Relaxed structures from a DFT study of Ag at the Σ5 (210)[001] symmetric tilt grain boundary in fcc Cu

They can include metastable forms and reference structures, such as a clean host or a free molecule. Learned potentials proposed many of the starting structures, and made any amorphous part.

A periodic cell (AgCu179), relaxed in r2SCAN with the first 30 atoms held:
180
Lattice="10.727 0 0 3.5757 7.9954 0 0 0 24.6857" pbc="T T T"
Cu 2.682 3.903 0
Cu 6.257 3.903 0
Cu 9.833 3.903 0
Cu 4.47 7.901 0
Cu 8.045 7.901 0
Cu 11.621 7.901 0
Cu 4.47 2.358 1.133
Cu 8.045 2.358 1.133
Cu 11.621 2.358 1.133
Cu 6.257 6.355 1.133
Cu 9.833 6.355 1.133
Cu 13.409 6.355 1.133
Cu 2.682 0.771 1.672
Cu 6.257 0.771 1.672
Cu 9.833 0.771 1.672
Cu 4.47 4.769 1.672
Cu 8.045 4.769 1.672
Cu 11.621 4.769 1.672
Cu 2.682 0.771 23.013
Cu 6.257 0.771 23.013
Cu 9.833 0.771 23.013
Cu 4.47 4.769 23.013
Cu 8.045 4.769 23.013
Cu 11.621 4.769 23.013
Cu 4.47 2.358 23.553
Cu 8.045 2.358 23.553
Cu 11.621 2.358 23.553
Cu 6.257 6.355 23.553
Cu 9.833 6.355 23.553
Cu 13.409 6.355 23.553
Cu 2.682 3.204 2.557
Cu 6.257 3.204 2.558
Cu 9.833 3.204 2.557
Cu 4.47 7.201 2.559
Cu 8.045 7.201 2.559
Cu 11.621 7.201 2.558
Cu 0.893 1.564 3.397
Cu 4.47 1.563 3.397
Cu 8.044 1.564 3.397
Cu 2.682 5.56 3.4
Cu 6.256 5.561 3.4
Cu 9.832 5.561 3.399
Cu 8.044 3.979 4.15
Cu 11.62 3.978 4.149
Cu 9.833 7.976 4.149
Cu 13.407 7.976 4.149
Cu 4.47 3.978 4.15
Cu 6.257 7.976 4.15
Cu 2.682 2.38 4.956
Cu 6.257 2.38 4.958
Cu 9.831 2.38 4.957
Cu 4.468 6.376 4.962
Cu 8.044 6.377 4.961
Cu 11.621 6.375 4.959
Cu 0.891 0.773 5.767
Cu 4.471 0.774 5.769
Cu 8.044 0.773 5.768
Cu 2.682 4.767 5.775
Cu 6.256 4.772 5.775
Cu 9.831 4.77 5.772
Cu 4.47 3.173 6.547
Cu 8.043 3.175 6.547
Cu 11.619 3.171 6.544
Cu 6.255 7.171 6.548
Cu 9.835 7.169 6.545
Cu 13.405 7.167 6.545
Cu 2.68 1.57 7.349
Cu 6.26 1.569 7.356
Cu 9.827 1.568 7.354
Cu 4.465 5.562 7.367
Cu 8.045 5.568 7.362
Cu 11.621 5.557 7.359
Cu 2.678 3.956 8.177
Cu 6.258 3.969 8.171
Cu 9.831 3.964 8.167
Cu 4.46 7.966 8.155
Cu 8.05 7.966 8.157
Cu 11.621 7.96 8.162
Cu 4.475 2.381 8.92
Cu 8.045 2.382 8.925
Cu 11.61 2.383 8.92
Cu 6.252 6.385 8.926
Cu 9.846 6.374 8.921
Cu 13.394 6.369 8.924
Cu 2.676 0.772 9.732
Cu 6.273 0.744 9.757
Cu 9.815 0.745 9.754
Cu 4.463 4.728 9.77
Cu 8.048 4.747 9.759
Cu 11.617 4.733 9.775
Cu 6.278 3.176 10.642
Cu 9.811 3.189 10.646
Cu 4.434 7.165 10.582
Cu 8.072 7.171 10.582
Cu 2.677 3.165 10.666
Cu 11.623 7.168 10.66
Cu 0.842 1.61 11.195
Cu 4.51 1.609 11.194
Cu 8.047 1.581 11.208
Cu 2.679 5.574 11.207
Cu 6.255 5.557 11.194
Cu 9.829 5.59 11.207
Ag 2.675 0.027 12.341
Cu 6.25 0.029 12.342
Cu 9.838 0.02 12.342
Cu 4.476 4.027 12.342
Cu 8.043 4.036 12.342
Cu 11.606 4.036 12.342
Cu 0.843 1.614 13.489
Cu 4.51 1.613 13.489
Cu 8.048 1.585 13.476
Cu 2.68 5.579 13.477
Cu 6.255 5.56 13.49
Cu 9.829 5.594 13.477
Cu 2.676 3.169 14.017
Cu 6.277 3.18 14.042
Cu 9.811 3.193 14.037
Cu 11.622 7.172 14.023
Cu 4.434 7.169 14.101
Cu 8.072 7.175 14.101
Cu 6.273 0.747 14.926
Cu 9.815 0.749 14.93
Cu 4.463 4.731 14.915
Cu 11.617 4.737 14.909
Cu 8.048 4.75 14.925
Cu 2.676 0.776 14.952
Cu 4.474 2.385 15.764
Cu 8.044 2.387 15.759
Cu 11.61 2.387 15.764
Cu 6.252 6.389 15.758
Cu 9.845 6.379 15.763
Cu 13.394 6.374 15.76
Cu 2.677 3.959 16.508
Cu 6.257 3.971 16.513
Cu 9.831 3.967 16.517
Cu 4.46 7.968 16.528
Cu 8.049 7.969 16.527
Cu 11.62 7.962 16.521
Cu 2.679 1.573 17.335
Cu 6.26 1.572 17.328
Cu 9.827 1.571 17.33
Cu 4.465 5.565 17.318
Cu 8.044 5.571 17.323
Cu 11.621 5.56 17.325
Cu 4.47 3.176 18.137
Cu 8.043 3.178 18.138
Cu 11.618 3.174 18.141
Cu 6.255 7.173 18.137
Cu 9.835 7.172 18.14
Cu 13.405 7.17 18.14
Cu 0.891 0.774 18.917
Cu 4.471 0.775 18.916
Cu 8.044 0.774 18.916
Cu 2.682 4.769 18.909
Cu 6.256 4.773 18.91
Cu 9.831 4.772 18.912
Cu 2.682 2.38 19.729
Cu 6.257 2.381 19.727
Cu 9.831 2.381 19.728
Cu 4.468 6.377 19.723
Cu 8.044 6.378 19.724
Cu 11.621 6.376 19.726
Cu 4.47 3.98 20.535
Cu 8.044 3.981 20.535
Cu 11.621 3.98 20.536
Cu 6.257 7.977 20.535
Cu 9.833 7.977 20.537
Cu 13.408 7.977 20.537
Cu 0.894 1.563 21.288
Cu 4.47 1.563 21.288
Cu 8.045 1.563 21.288
Cu 2.683 5.56 21.285
Cu 6.257 5.561 21.286
Cu 9.833 5.561 21.286
Cu 2.682 3.204 22.128
Cu 6.257 3.204 22.127
Cu 9.833 3.204 22.128
Cu 4.47 7.201 22.126
Cu 8.045 7.201 22.127
Cu 11.621 7.201 22.127

A periodic cell (AgCu179), relaxed in r2SCAN with the first 30 atoms held:
180
Lattice="10.727 0 0 3.5757 7.9954 0 0 0 24.6857" pbc="T T T"
Cu 2.682 3.903 0
Cu 6.257 3.903 0
Cu 9.833 3.903 0
Cu 4.47 7.901 0
Cu 8.045 7.901 0
Cu 11.621 7.901 0
Cu 4.47 2.358 1.133
Cu 8.045 2.358 1.133
Cu 11.621 2.358 1.133
Cu 6.257 6.355 1.133
Cu 9.833 6.355 1.133
Cu 13.409 6.355 1.133
Cu 2.682 0.771 1.672
Cu 6.257 0.771 1.672
Cu 9.833 0.771 1.672
Cu 4.47 4.769 1.672
Cu 8.045 4.769 1.672
Cu 11.621 4.769 1.672
Cu 2.682 0.771 23.013
Cu 6.257 0.771 23.013
Cu 9.833 0.771 23.013
Cu 4.47 4.769 23.013
Cu 8.045 4.769 23.013
Cu 11.621 4.769 23.013
Cu 4.47 2.358 23.553
Cu 8.045 2.358 23.553
Cu 11.621 2.358 23.553
Cu 6.257 6.355 23.553
Cu 9.833 6.355 23.553
Cu 13.409 6.355 23.553
Cu 2.681 3.198 2.559
Cu 6.259 3.198 2.56
Cu 9.833 3.198 2.56
Cu 4.469 7.194 2.56
Cu 8.045 7.195 2.56
Cu 11.621 7.195 2.559
Cu 0.891 1.553 3.398
Cu 4.47 1.555 3.397
Cu 8.047 1.554 3.399
Cu 2.68 5.549 3.399
Cu 6.258 5.551 3.4
Cu 9.833 5.551 3.4
Cu 6.255 7.963 4.149
Cu 9.835 7.963 4.149
Cu 4.468 3.965 4.151
Cu 8.047 3.964 4.154
Cu 11.618 3.963 4.154
Cu 13.407 7.961 4.15
Cu 2.678 2.363 4.957
Cu 6.26 2.362 4.959
Cu 9.832 2.359 4.965
Cu 4.466 6.357 4.96
Cu 8.046 6.359 4.96
Cu 11.621 6.357 4.961
Cu 0.888 0.751 5.772
Cu 4.469 0.753 5.762
Cu 8.048 0.75 5.775
Cu 2.677 4.747 5.776
Cu 6.259 4.746 5.773
Cu 9.833 4.746 5.777
Cu 4.469 3.148 6.545
Cu 6.253 7.143 6.54
Cu 9.837 7.144 6.543
Cu 13.406 7.144 6.55
Cu 8.049 3.142 6.557
Cu 11.615 3.144 6.557
Cu 2.681 1.542 7.346
Cu 6.256 1.537 7.353
Cu 9.831 1.536 7.379
Cu 4.469 5.532 7.358
Cu 8.046 5.528 7.356
Cu 11.617 5.533 7.365
Cu 8.042 7.921 8.137
Cu 2.677 3.931 8.175
Cu 6.26 3.929 8.171
Cu 9.83 3.925 8.187
Cu 4.472 7.932 8.166
Cu 11.617 7.929 8.178
Cu 8.028 2.338 8.943
Cu 11.632 2.343 8.939
Cu 4.47 2.352 8.918
Cu 6.256 6.339 8.916
Cu 9.825 6.337 8.918
Cu 13.414 6.338 8.919
Cu 2.719 0.708 9.719
Cu 6.209 0.689 9.736
Cu 9.836 0.676 9.777
Cu 4.474 4.698 9.761
Cu 8.034 4.727 9.769
Cu 11.621 4.728 9.777
Cu 4.49 7.116 10.627
Cu 11.627 7.112 10.645
Cu 8.013 7.155 10.639
Cu 6.261 3.148 10.663
Cu 2.674 3.161 10.662
Ag 9.831 3.09 10.924
Cu 1.014 1.447 11.195
Cu 7.926 1.44 11.197
Cu 4.459 1.575 11.201
Cu 2.709 5.572 11.202
Cu 6.245 5.557 11.207
Cu 9.807 5.646 11.22
Cu 9.844 0.068 12.326
Cu 4.468 4.039 12.343
Cu 2.712 0.018 12.353
Cu 6.205 0.026 12.354
Cu 7.946 4.143 12.419
Cu 11.711 4.167 12.411
Cu 0.893 1.685 13.45
Cu 4.463 1.628 13.472
Cu 8.042 1.672 13.452
Cu 9.829 5.641 13.489
Cu 2.719 5.667 13.477
Cu 6.215 5.651 13.484
Cu 2.701 3.24 14.046
Cu 9.83 3.251 14.02
Cu 8.032 7.213 14.049
Cu 11.626 7.237 14.003
Cu 4.468 7.265 14.034
Cu 6.23 3.228 14.052
Cu 2.673 0.805 14.904
Cu 6.261 0.791 14.896
Cu 9.829 0.811 14.89
Cu 4.464 4.802 14.933
Cu 8.027 4.799 14.922
Cu 11.635 4.809 14.916
Cu 8.041 2.432 15.742
Cu 11.618 2.437 15.741
Cu 4.467 2.426 15.752
Cu 6.245 6.436 15.76
Cu 9.836 6.431 15.755
Cu 13.409 6.441 15.752
Cu 0.887 0.021 16.507
Cu 4.467 0.013 16.503
Cu 8.046 0.014 16.497
Cu 2.68 4.011 16.515
Cu 6.252 4.01 16.516
Cu 9.832 4.013 16.499
Cu 2.677 1.607 17.314
Cu 6.258 1.605 17.31
Cu 9.83 1.61 17.308
Cu 4.464 5.61 17.326
Cu 8.043 5.608 17.318
Cu 11.622 5.607 17.318
Cu 4.468 3.207 18.132
Cu 8.045 3.208 18.126
Cu 11.617 3.208 18.128
Cu 6.255 7.209 18.134
Cu 9.834 7.207 18.129
Cu 13.405 7.209 18.133
Cu 0.89 0.803 18.906
Cu 4.47 0.803 18.903
Cu 8.045 0.803 18.902
Cu 2.679 4.8 18.91
Cu 6.257 4.801 18.908
Cu 9.832 4.8 18.903
Cu 2.68 2.402 19.719
Cu 6.258 2.403 19.717
Cu 9.831 2.403 19.718
Cu 4.468 6.402 19.724
Cu 8.045 6.402 19.72
Cu 11.619 6.401 19.722
Cu 2.682 0.001 20.532
Cu 6.257 0 20.531
Cu 9.831 0 20.533
Cu 4.47 3.997 20.532
Cu 8.046 3.997 20.529
Cu 11.619 3.997 20.531
Cu 0.893 1.576 21.283
Cu 4.47 1.576 21.282
Cu 8.045 1.576 21.282
Cu 2.681 5.573 21.284
Cu 6.258 5.574 21.284
Cu 9.833 5.573 21.283
Cu 2.682 3.21 22.125
Cu 6.258 3.21 22.124
Cu 9.832 3.21 22.125
Cu 4.47 7.209 22.126
Cu 8.046 7.209 22.126
Cu 11.62 7.209 22.126

A periodic cell (AgCu180), relaxed in r2SCAN with the first 30 atoms held:
181
Lattice="10.727 0 0 3.5757 7.9954 0 0 0 24.6857" pbc="T T T"
Cu 2.682 3.903 0
Cu 6.257 3.903 0
Cu 9.833 3.903 0
Cu 4.47 7.901 0
Cu 8.045 7.901 0
Cu 11.621 7.901 0
Cu 4.47 2.358 1.133
Cu 8.045 2.358 1.133
Cu 11.621 2.358 1.133
Cu 6.257 6.355 1.133
Cu 9.833 6.355 1.133
Cu 13.409 6.355 1.133
Cu 2.682 0.771 1.672
Cu 6.257 0.771 1.672
Cu 9.833 0.771 1.672
Cu 4.47 4.769 1.672
Cu 8.045 4.769 1.672
Cu 11.621 4.769 1.672
Cu 2.682 0.771 23.013
Cu 6.257 0.771 23.013
Cu 9.833 0.771 23.013
Cu 4.47 4.769 23.013
Cu 8.045 4.769 23.013
Cu 11.621 4.769 23.013
Cu 4.47 2.358 23.553
Cu 8.045 2.358 23.553
Cu 11.621 2.358 23.553
Cu 6.257 6.355 23.553
Cu 9.833 6.355 23.553
Cu 13.409 6.355 23.553
Cu 2.681 3.204 2.548
Cu 6.257 3.202 2.548
Cu 9.835 3.203 2.548
Cu 4.47 7.198 2.546
Cu 8.044 7.198 2.547
Cu 11.621 7.198 2.552
Cu 0.896 1.56 3.385
Cu 4.465 1.559 3.385
Cu 8.047 1.561 3.378
Cu 2.68 5.555 3.391
Cu 6.258 5.551 3.386
Cu 9.834 5.554 3.392
Cu 4.466 3.97 4.135
Cu 8.048 3.966 4.138
Cu 11.621 3.974 4.141
Cu 6.255 7.968 4.129
Cu 9.828 7.968 4.127
Cu 13.414 7.969 4.128
Cu 2.677 2.375 4.939
Cu 6.253 2.369 4.933
Cu 9.841 2.372 4.938
Cu 4.474 6.365 4.935
Cu 8.039 6.363 4.934
Cu 11.621 6.367 4.949
Cu 0.902 0.766 5.745
Cu 4.457 0.761 5.739
Cu 8.047 0.769 5.711
Cu 6.257 4.747 5.745
Cu 2.682 4.761 5.759
Cu 9.831 4.754 5.76
Cu 8.046 3.143 6.528
Cu 4.464 3.155 6.522
Cu 11.623 3.167 6.535
Cu 6.255 7.153 6.515
Cu 9.814 7.152 6.501
Cu 13.429 7.158 6.506
Cu 6.242 1.546 7.311
Cu 2.679 1.561 7.332
Cu 9.848 1.558 7.325
Cu 4.491 5.54 7.326
Cu 8.024 5.534 7.319
Cu 11.617 5.555 7.348
Cu 11.618 7.97 8.018
Cu 6.258 3.92 8.134
Cu 9.821 3.938 8.15
Cu 2.69 3.953 8.146
Cu 8.024 7.943 8.119
Cu 4.493 7.951 8.131
Cu 8.028 2.322 8.908
Cu 4.474 2.353 8.899
Cu 11.627 2.374 8.916
Cu 6.263 6.347 8.901
Cu 9.772 6.348 8.861
Cu 13.462 6.349 8.863
Cu 2.691 0.732 9.725
Cu 6.214 0.733 9.71
Cu 9.865 0.725 9.705
Cu 4.516 4.702 9.734
Cu 8.005 4.692 9.719
Cu 11.608 4.741 9.739
Cu 11.613 7.2 10.248
Cu 2.719 3.149 10.559
Cu 9.778 3.108 10.57
Cu 4.522 7.142 10.595
Cu 8.003 7.168 10.597
Cu 6.269 3.117 10.652
Cu 0.912 1.505 11.184
Cu 8.04 1.478 11.198
Cu 4.452 1.567 11.203
Cu 6.276 5.535 11.205
Cu 2.776 5.566 11.161
Cu 9.715 5.551 11.162
Cu 6.159 0.036 12.342
Cu 9.916 0.017 12.341
Cu 8.038 3.929 12.342
Ag 11.609 3.865 12.343
Cu 4.483 3.982 12.342
Cu 11.604 6.423 12.342
Cu 6.267 7.979 12.342
Cu 0.912 1.506 13.501
Cu 8.039 1.483 13.487
Cu 4.452 1.57 13.482
Cu 6.276 5.538 13.48
Cu 2.775 5.569 13.524
Cu 9.715 5.554 13.523
Cu 6.268 3.12 14.032
Cu 9.777 3.111 14.114
Cu 2.718 3.151 14.126
Cu 4.522 7.143 14.088
Cu 8.003 7.17 14.086
Cu 11.612 7.202 14.435
Cu 11.608 4.744 14.946
Cu 2.69 0.734 14.96
Cu 6.214 0.737 14.974
Cu 9.864 0.727 14.979
Cu 4.515 4.705 14.951
Cu 8.005 4.695 14.966
Cu 8.028 2.325 15.777
Cu 4.473 2.357 15.786
Cu 11.626 2.377 15.768
Cu 6.263 6.35 15.783
Cu 9.771 6.352 15.823
Cu 13.461 6.352 15.822
Cu 9.82 3.94 16.535
Cu 2.688 3.956 16.538
Cu 6.257 3.921 16.55
Cu 8.024 7.945 16.565
Cu 4.492 7.952 16.553
Cu 11.617 7.972 16.666
Cu 11.617 5.557 17.337
Cu 6.242 1.548 17.374
Cu 2.679 1.563 17.353
Cu 9.848 1.559 17.36
Cu 4.491 5.542 17.359
Cu 8.024 5.536 17.366
Cu 11.623 3.168 18.149
Cu 8.046 3.145 18.157
Cu 4.463 3.158 18.163
Cu 6.255 7.155 18.17
Cu 9.813 7.154 18.185
Cu 13.428 7.16 18.179
Cu 0.902 0.767 18.939
Cu 4.457 0.762 18.945
Cu 6.257 4.747 18.94
Cu 2.682 4.762 18.925
Cu 9.831 4.755 18.925
Cu 8.048 0.77 18.974
Cu 2.677 2.375 19.746
Cu 9.841 2.372 19.746
Cu 4.474 6.365 19.749
Cu 11.621 6.368 19.737
Cu 6.252 2.369 19.752
Cu 8.039 6.363 19.752
Cu 8.048 3.967 20.548
Cu 11.621 3.974 20.544
Cu 4.466 3.972 20.551
Cu 6.255 7.969 20.557
Cu 9.828 7.969 20.56
Cu 13.415 7.97 20.557
Cu 0.896 1.559 21.301
Cu 4.465 1.559 21.3
Cu 8.048 1.56 21.308
Cu 2.68 5.555 21.294
Cu 6.258 5.551 21.3
Cu 9.834 5.553 21.294
Cu 2.68 3.204 22.137
Cu 6.257 3.201 22.137
Cu 9.835 3.203 22.136
Cu 4.47 7.198 22.139
Cu 8.044 7.198 22.139
Cu 11.622 7.198 22.134

A periodic cell (AgCu179), relaxed in r2SCAN with the first 30 atoms held:
180
Lattice="10.727 0 0 3.5757 7.9954 0 0 0 24.6857" pbc="T T T"
Cu 2.682 3.903 0
Cu 6.257 3.903 0
Cu 9.833 3.903 0
Cu 4.47 7.901 0
Cu 8.045 7.901 0
Cu 11.621 7.901 0
Cu 4.47 2.358 1.133
Cu 8.045 2.358 1.133
Cu 11.621 2.358 1.133
Cu 6.257 6.355 1.133
Cu 9.833 6.355 1.133
Cu 13.409 6.355 1.133
Cu 2.682 0.771 1.672
Cu 6.257 0.771 1.672
Cu 9.833 0.771 1.672
Cu 4.47 4.769 1.672
Cu 8.045 4.769 1.672
Cu 11.621 4.769 1.672
Cu 2.682 0.771 23.013
Cu 6.257 0.771 23.013
Cu 9.833 0.771 23.013
Cu 4.47 4.769 23.013
Cu 8.045 4.769 23.013
Cu 11.621 4.769 23.013
Cu 4.47 2.358 23.553
Cu 8.045 2.358 23.553
Cu 11.621 2.358 23.553
Cu 6.257 6.355 23.553
Cu 9.833 6.355 23.553
Cu 13.409 6.355 23.553
Cu 2.683 3.204 2.556
Cu 6.257 3.204 2.558
Cu 9.833 3.204 2.557
Cu 4.47 7.2 2.56
Cu 8.044 7.2 2.559
Cu 11.621 7.2 2.557
Cu 0.893 1.562 3.397
Cu 4.469 1.562 3.398
Cu 8.045 1.564 3.397
Cu 2.683 5.559 3.401
Cu 6.255 5.562 3.4
Cu 9.833 5.561 3.398
Cu 8.043 3.98 4.148
Cu 11.621 3.976 4.148
Cu 9.834 7.975 4.148
Cu 13.407 7.975 4.148
Cu 4.469 3.978 4.151
Cu 6.255 7.975 4.153
Cu 2.68 2.378 4.954
Cu 6.257 2.38 4.957
Cu 9.832 2.379 4.956
Cu 4.465 6.374 4.966
Cu 8.045 6.377 4.96
Cu 11.623 6.372 4.958
Cu 0.887 0.772 5.77
Cu 4.473 0.77 5.769
Cu 8.045 0.772 5.766
Cu 2.678 4.761 5.778
Cu 6.254 4.774 5.774
Cu 9.836 4.768 5.767
Cu 4.47 3.17 6.548
Cu 8.045 3.174 6.541
Cu 11.617 3.171 6.55
Cu 9.846 7.164 6.544
Cu 13.397 7.162 6.546
Cu 6.253 7.171 6.554
Cu 2.68 1.577 7.337
Cu 6.266 1.569 7.354
Cu 9.821 1.57 7.356
Cu 4.453 5.55 7.367
Cu 8.054 5.565 7.353
Cu 11.623 5.557 7.366
Cu 4.427 7.944 8.149
Cu 8.083 7.948 8.147
Cu 2.679 3.951 8.195
Cu 6.266 3.968 8.164
Cu 9.822 3.978 8.163
Cu 11.621 7.967 8.169
Cu 4.509 2.414 8.933
Cu 8.044 2.397 8.929
Cu 11.576 2.399 8.93
Cu 6.25 6.331 8.903
Cu 9.847 6.386 8.94
Cu 13.394 6.374 8.943
Ag 2.684 0.732 9.837
Cu 6.266 0.765 9.764
Cu 9.815 0.752 9.77
Cu 11.615 4.736 9.769
Cu 4.457 4.76 9.799
Cu 8.056 4.789 9.772
Cu 6.298 3.249 10.645
Cu 9.79 3.213 10.64
Cu 2.678 3.209 10.727
Cu 4.386 7.165 10.741
Cu 8.13 7.178 10.741
Cu 11.613 7.201 10.654
Cu 8.034 1.614 11.218
Cu 2.627 5.589 11.228
Cu 9.873 5.586 11.226
Cu 6.263 5.656 11.21
Cu 0.783 1.653 11.258
Cu 4.584 1.674 11.258
Cu 2.68 0.04 12.425
Cu 6.291 0.055 12.377
Cu 9.791 0.052 12.374
Cu 11.598 4.04 12.366
Cu 4.482 4.08 12.353
Cu 8.047 4.071 12.352
Cu 0.897 1.588 13.512
Cu 4.461 1.59 13.51
Cu 8.043 1.607 13.49
Cu 2.675 5.596 13.491
Cu 6.259 5.599 13.483
Cu 9.832 5.599 13.493
Cu 2.682 3.187 14.024
Cu 6.252 3.188 14.025
Cu 9.83 3.185 14.035
Cu 4.458 7.178 14.04
Cu 8.052 7.181 14.044
Cu 11.618 7.184 14.053
Cu 2.679 0.752 14.941
Cu 6.26 0.757 14.928
Cu 9.826 0.755 14.928
Cu 4.468 4.75 14.917
Cu 8.042 4.748 14.917
Cu 11.618 4.748 14.922
Cu 4.468 2.395 15.767
Cu 8.042 2.393 15.762
Cu 11.619 2.394 15.769
Cu 6.255 6.387 15.759
Cu 9.831 6.388 15.765
Cu 13.406 6.387 15.763
Cu 2.681 3.972 16.512
Cu 6.256 3.972 16.511
Cu 9.83 3.972 16.514
Cu 4.465 7.969 16.516
Cu 8.046 7.97 16.517
Cu 11.619 7.97 16.521
Cu 2.68 1.576 17.33
Cu 6.256 1.575 17.328
Cu 9.831 1.575 17.327
Cu 4.469 5.571 17.322
Cu 8.043 5.571 17.323
Cu 11.619 5.57 17.325
Cu 4.469 3.18 18.14
Cu 8.043 3.18 18.138
Cu 11.62 3.18 18.14
Cu 6.256 7.177 18.136
Cu 9.832 7.176 18.14
Cu 13.407 7.176 18.139
Cu 0.893 0.778 18.913
Cu 4.469 0.777 18.913
Cu 8.044 0.778 18.914
Cu 2.681 4.775 18.911
Cu 6.256 4.775 18.91
Cu 9.831 4.775 18.911
Cu 2.681 2.384 19.727
Cu 6.257 2.383 19.727
Cu 9.832 2.383 19.726
Cu 4.469 6.38 19.724
Cu 8.044 6.38 19.724
Cu 11.62 6.38 19.725
Cu 4.469 3.982 20.536
Cu 8.045 3.982 20.535
Cu 11.621 3.983 20.536
Cu 6.257 7.98 20.535
Cu 9.833 7.979 20.536
Cu 13.409 7.979 20.535
Cu 0.894 1.565 21.287
Cu 4.469 1.565 21.287
Cu 8.045 1.565 21.287
Cu 2.682 5.562 21.286
Cu 6.258 5.562 21.286
Cu 9.833 5.562 21.286
Cu 2.682 3.205 22.128
Cu 6.257 3.205 22.127
Cu 9.833 3.205 22.127
Cu 4.47 7.202 22.127
Cu 8.045 7.202 22.127
Cu 11.621 7.202 22.127

A periodic cell (AgCu179), relaxed in r2SCAN with the first 30 atoms held:
180
Lattice="10.727 0 0 3.5757 7.9954 0 0 0 24.6857" pbc="T T T"
Cu 2.682 3.903 0
Cu 6.257 3.903 0
Cu 9.833 3.903 0
Cu 4.47 7.901 0
Cu 8.045 7.901 0
Cu 11.621 7.901 0
Cu 4.47 2.358 1.133
Cu 8.045 2.358 1.133
Cu 11.621 2.358 1.133
Cu 6.257 6.355 1.133
Cu 9.833 6.355 1.133
Cu 13.409 6.355 1.133
Cu 2.682 0.771 1.672
Cu 6.257 0.771 1.672
Cu 9.833 0.771 1.672
Cu 4.47 4.769 1.672
Cu 8.045 4.769 1.672
Cu 11.621 4.769 1.672
Cu 2.682 0.771 23.013
Cu 6.257 0.771 23.013
Cu 9.833 0.771 23.013
Cu 4.47 4.769 23.013
Cu 8.045 4.769 23.013
Cu 11.621 4.769 23.013
Cu 4.47 2.358 23.553
Cu 8.045 2.358 23.553
Cu 11.621 2.358 23.553
Cu 6.257 6.355 23.553
Cu 9.833 6.355 23.553
Cu 13.409 6.355 23.553
Cu 2.682 3.206 2.556
Cu 6.257 3.206 2.557
Cu 9.833 3.206 2.556
Cu 4.469 7.204 2.558
Cu 8.045 7.203 2.557
Cu 11.622 7.202 2.558
Cu 0.893 1.567 3.4
Cu 4.47 1.567 3.397
Cu 8.044 1.566 3.397
Cu 2.683 5.565 3.398
Cu 6.256 5.566 3.398
Cu 9.833 5.565 3.397
Cu 4.47 3.984 4.148
Cu 8.043 3.984 4.147
Cu 11.621 3.984 4.145
Cu 9.833 7.979 4.148
Cu 6.256 7.982 4.15
Cu 13.408 7.981 4.152
Cu 2.684 2.386 4.956
Cu 6.257 2.385 4.957
Cu 9.83 2.385 4.956
Cu 4.469 6.386 4.96
Cu 8.044 6.384 4.957
Cu 11.621 6.381 4.961
Cu 0.891 0.782 5.775
Cu 4.472 0.78 5.768
Cu 8.042 0.778 5.769
Cu 2.683 4.78 5.77
Cu 6.256 4.781 5.769
Cu 9.83 4.777 5.767
Cu 4.473 3.182 6.544
Cu 8.041 3.181 6.543
Cu 11.619 3.185 6.531
Cu 6.258 7.183 6.547
Cu 9.834 7.174 6.545
Cu 13.405 7.178 6.552
Cu 2.689 1.58 7.351
Cu 6.258 1.574 7.358
Cu 9.821 1.577 7.354
Cu 4.472 5.579 7.358
Cu 8.043 5.577 7.353
Cu 11.618 5.568 7.363
Cu 2.689 3.981 8.16
Cu 6.258 3.977 8.162
Cu 9.822 3.981 8.158
Cu 4.467 7.977 8.171
Cu 8.057 7.972 8.162
Cu 11.608 7.966 8.167
Cu 4.485 2.395 8.924
Cu 8.03 2.393 8.927
Cu 11.617 2.41 8.878
Cu 6.261 6.394 8.924
Cu 9.83 6.387 8.93
Cu 13.404 6.382 8.927
Cu 9.8 0.74 9.739
Cu 2.71 0.755 9.733
Cu 6.255 0.756 9.779
Cu 4.493 4.769 9.759
Cu 8.023 4.776 9.755
Cu 11.614 4.755 9.779
Cu 2.745 3.252 10.605
Cu 9.762 3.251 10.605
Cu 4.48 7.16 10.629
Cu 8.039 7.199 10.646
Cu 6.26 3.187 10.661
Cu 11.611 7.182 10.656
Cu 4.457 1.606 11.212
Cu 8.054 1.595 11.212
Cu 2.691 5.617 11.213
Cu 6.265 5.598 11.217
Cu 9.808 5.623 11.214
Ag 0.89 1.66 11.297
Cu 6.248 0.045 12.347
Cu 4.474 4.042 12.35
Cu 8.039 4.029 12.35
Cu 11.612 4.149 12.357
Cu 6.304 7.969 12.385
Cu 13.361 7.968 12.386
Cu 4.464 1.582 13.483
Cu 8.044 1.574 13.483
Cu 2.681 5.574 13.49
Cu 6.268 5.568 13.488
Cu 9.815 5.571 13.486
Cu 0.89 1.53 13.655
Cu 2.67 3.165 14.032
Cu 6.257 3.161 14.027
Cu 9.835 3.161 14.034
Cu 4.473 7.136 14.049
Cu 11.596 7.151 14.042
Cu 8.056 7.162 14.052
Cu 6.254 0.735 14.922
Cu 4.47 4.722 14.916
Cu 8.044 4.722 14.924
Cu 11.613 4.727 14.924
Cu 2.715 0.723 14.954
Cu 9.794 0.715 14.951
Cu 4.472 2.372 15.761
Cu 8.038 2.369 15.761
Cu 11.617 2.391 15.826
Cu 6.261 6.363 15.764
Cu 9.828 6.363 15.765
Cu 13.402 6.362 15.765
Cu 2.686 3.956 16.519
Cu 6.255 3.952 16.514
Cu 9.823 3.954 16.524
Cu 8.055 7.948 16.53
Cu 11.605 7.944 16.527
Cu 4.468 7.955 16.511
Cu 2.689 1.559 17.339
Cu 6.256 1.558 17.33
Cu 9.821 1.556 17.339
Cu 11.618 5.549 17.329
Cu 4.47 5.557 17.322
Cu 8.042 5.552 17.329
Cu 4.472 3.166 18.141
Cu 8.039 3.163 18.142
Cu 6.256 7.163 18.138
Cu 9.831 7.157 18.146
Cu 13.407 7.161 18.137
Cu 11.62 3.17 18.163
Cu 0.892 0.766 18.912
Cu 4.472 0.764 18.92
Cu 8.04 0.762 18.919
Cu 2.685 4.764 18.915
Cu 6.255 4.764 18.913
Cu 9.828 4.761 18.918
Cu 2.684 2.374 19.732
Cu 6.256 2.373 19.73
Cu 9.829 2.373 19.732
Cu 4.469 6.372 19.724
Cu 8.042 6.37 19.728
Cu 11.621 6.368 19.728
Cu 4.47 3.974 20.538
Cu 8.043 3.974 20.538
Cu 11.621 3.976 20.544
Cu 6.256 7.972 20.536
Cu 9.833 7.97 20.54
Cu 13.408 7.971 20.535
Cu 0.894 1.559 21.287
Cu 4.47 1.558 21.29
Cu 8.045 1.558 21.29
Cu 2.684 5.557 21.288
Cu 6.256 5.557 21.288
Cu 9.832 5.557 21.288
Cu 2.683 3.202 22.13
Cu 6.257 3.202 22.129
Cu 9.832 3.201 22.129
Cu 4.47 7.199 22.127
Cu 8.044 7.198 22.128
Cu 11.622 7.198 22.128
